Relaxed structures: P63/mmc Mg(0001) on P63/mmc TaS2(0001)

13 cells of Mg(0001) on 12 of TaS2(0001), with [7-5-20] along [1-100]; the film is strained by +1.6% and +1.6% in the plane and −0.7% along its normal. The learned potential PET-MAD placed the film on the substrate, for up to three pairs of terminations. DFT then relaxed up to 6 Å on each side of the interface, with the rest of the substrate held and the rest of the film rigid, and the same atoms of each slab alone.

The interface (Mg65S48Ta24), relaxed in r2SCAN+rVV10:
137
Lattice="0 11.5076 0 -9.9658 -5.7538 0 0 0 34.56" pbc="T T F"
S -6.649 -3.83 6.55
S -8.31 -0.953 6.55
S -4.988 -0.953 6.55
S -1.666 -0.953 6.55
S -6.649 1.924 6.55
S -3.327 1.924 6.55
S -0.005 1.924 6.55
S -8.31 4.801 6.55
S -4.988 4.801 6.55
S -1.666 4.801 6.55
S -3.327 7.677 6.55
S -0.005 7.677 6.55
Ta -8.308 -2.869 8.109
Ta -4.986 -2.869 8.109
Ta -6.647 0.008 8.109
Ta -3.325 0.008 8.109
Ta -0.003 0.008 8.109
Ta -8.308 2.885 8.109
Ta -4.986 2.885 8.109
Ta -1.664 2.885 8.109
Ta -6.647 5.762 8.109
Ta -3.325 5.762 8.109
Ta -0.003 5.762 8.109
Ta -1.664 8.638 8.109
S -6.645 -3.825 9.655
S -8.306 -0.948 9.655
S -4.984 -0.948 9.655
S -1.662 -0.948 9.655
S -6.645 1.929 9.655
S -3.323 1.929 9.655
S -0.001 1.929 9.655
S -8.306 4.806 9.655
S -4.984 4.806 9.655
S -1.662 4.806 9.655
S -3.323 7.683 9.655
S -0.001 7.683 9.655
S -8.318 -4.79 12.612
S -9.953 -1.923 12.565
S -6.626 -1.914 12.616
S -3.315 -1.888 12.615
S -1.679 0.946 12.596
S -8.269 0.971 12.597
S -4.999 0.964 12.614
S -9.947 3.845 12.612
S -6.65 3.865 12.612
S -3.349 3.85 12.565
S -1.644 6.749 12.566
S -4.996 6.756 12.598
Ta -8.302 -2.869 14.117
Ta -4.956 -2.847 14.146
Ta -9.95 -0.001 14.081
Ta -6.637 -0.012 14.148
Ta -3.345 0.023 14.146
Ta -0.02 0.003 14.128
Ta -8.284 2.875 14.132
Ta -4.989 2.893 14.119
Ta -1.679 2.889 14.076
Ta -6.641 5.79 14.127
Ta -3.309 5.784 14.078
Ta -1.648 8.647 14.122
S -8.327 -4.792 15.747
S -8.322 0.934 15.72
S -1.687 1.009 15.714
S -0.021 3.839 15.654
S -3.323 3.875 15.652
S -4.937 6.732 15.712
S -1.637 6.717 15.657
S -6.634 -1.965 15.776
S -3.267 -1.866 15.777
S -5.039 0.999 15.777
S -9.94 3.841 15.755
S -6.648 3.878 15.75
Mg -6.802 -0.32 17.635
Mg -3.547 0.331 17.642
Mg -8.309 4.816 17.624
Mg -4.623 8.705 17.635
Mg -7.591 -3.476 17.764
Mg -5.892 2.585 17.769
Mg -1.487 9.602 17.767
Mg -0.581 1.318 17.89
Mg -9.147 1.762 17.886
Mg -5.255 5.644 17.898
Mg -9.872 -1.309 18.006
Mg -2.889 3.493 18.014
Mg -2.226 6.552 18.01
Mg -4.982 -0.936 20.177
Mg -8.778 -4.946 20.283
Mg -8.005 -1.799 20.295
Mg -1.917 -0.076 20.27
Mg -7.262 1.285 20.268
Mg -4.218 2.114 20.298
Mg -9.577 3.526 20.284
Mg -6.544 4.354 20.29
Mg -5.764 7.494 20.274
Mg -2.721 8.388 20.299
Mg -1.126 3.023 20.376
Mg -3.481 5.26 20.38
Mg -0.374 6.182 20.376
Mg -7.543 -3.585 22.829
Mg -9.843 -1.372 22.829
Mg -6.777 -0.487 22.829
Mg -3.71 0.398 22.829
Mg -0.644 1.283 22.829
Mg -9.077 1.726 22.829
Mg -6.01 2.611 22.829
Mg -2.944 3.496 22.829
Mg -8.31 4.824 22.829
Mg -5.244 5.709 22.829
Mg -2.177 6.594 22.829
Mg -4.477 8.807 22.829
Mg -1.411 9.693 22.829
Mg -8.822 -4.915 25.407
Mg -8.055 -1.817 25.407
Mg -4.989 -0.932 25.407
Mg -1.922 -0.046 25.407
Mg -7.288 1.281 25.407
Mg -4.222 2.167 25.407
Mg -1.156 3.052 25.407
Mg -9.588 3.494 25.407
Mg -6.522 4.38 25.407
Mg -3.455 5.265 25.407
Mg -0.389 6.15 25.407
Mg -5.755 7.478 25.407
Mg -2.689 8.363 25.407
Mg -7.544 -3.587 28.002
Mg -9.844 -1.374 28.002
Mg -6.778 -0.489 28.002
Mg -3.711 0.396 28.002
Mg -0.645 1.282 28.002
Mg -9.078 1.724 28.002
Mg -6.011 2.609 28.002
Mg -2.945 3.495 28.002
Mg -8.311 4.822 28.002
Mg -5.245 5.708 28.002
Mg -2.178 6.593 28.002
Mg -4.478 8.806 28.002
Mg -1.412 9.691 28.002

The strained slab of P63/mmc Mg(0001) alone (Mg65), relaxed in r2SCAN+rVV10:
65
Lattice="0 11.5076 0 -9.9658 -5.7538 0 0 0 24" pbc="T T F"
Mg -7.549 -3.579 6.829
Mg -9.85 -1.367 6.827
Mg -6.784 -0.481 6.828
Mg -3.718 0.404 6.829
Mg -0.653 1.288 6.829
Mg -9.083 1.731 6.828
Mg -6.018 2.617 6.827
Mg -2.952 3.503 6.827
Mg -8.317 4.829 6.828
Mg -5.251 5.714 6.829
Mg -2.187 6.602 6.836
Mg -4.484 8.814 6.83
Mg -1.418 9.699 6.829
Mg -8.824 -4.907 9.422
Mg -8.057 -1.809 9.425
Mg -4.99 -0.927 9.424
Mg -1.924 -0.039 9.425
Mg -7.29 1.287 9.425
Mg -4.222 2.173 9.426
Mg -1.159 3.059 9.426
Mg -9.588 3.503 9.425
Mg -6.524 4.388 9.425
Mg -3.458 5.271 9.428
Mg -0.39 6.156 9.425
Mg -5.755 7.486 9.425
Mg -2.687 8.369 9.424
Mg -7.546 -3.582 11.999
Mg -9.845 -1.369 11.999
Mg -6.779 -0.483 11.999
Mg -3.713 0.402 11.999
Mg -0.646 1.287 11.999
Mg -9.079 1.73 11.999
Mg -6.013 2.615 11.999
Mg -2.946 3.5 11.999
Mg -8.312 4.828 11.999
Mg -5.246 5.713 11.999
Mg -2.179 6.598 11.999
Mg -4.479 8.811 11.999
Mg -1.413 9.696 11.999
Mg -8.824 -4.911 14.578
Mg -8.057 -1.813 14.578
Mg -4.991 -0.928 14.578
Mg -1.925 -0.043 14.578
Mg -7.291 1.285 14.578
Mg -4.224 2.17 14.578
Mg -1.158 3.055 14.578
Mg -9.591 3.498 14.578
Mg -6.524 4.383 14.578
Mg -3.458 5.268 14.578
Mg -0.391 6.154 14.578
Mg -5.758 7.481 14.578
Mg -2.691 8.367 14.578
Mg -7.547 -3.583 17.173
Mg -9.847 -1.37 17.173
Mg -6.78 -0.485 17.173
Mg -3.714 0.4 17.173
Mg -0.647 1.285 17.173
Mg -9.08 1.728 17.173
Mg -6.013 2.613 17.173
Mg -2.947 3.498 17.173
Mg -8.313 4.826 17.173
Mg -5.247 5.711 17.173
Mg -2.18 6.597 17.173
Mg -4.48 8.81 17.173
Mg -1.414 9.695 17.173
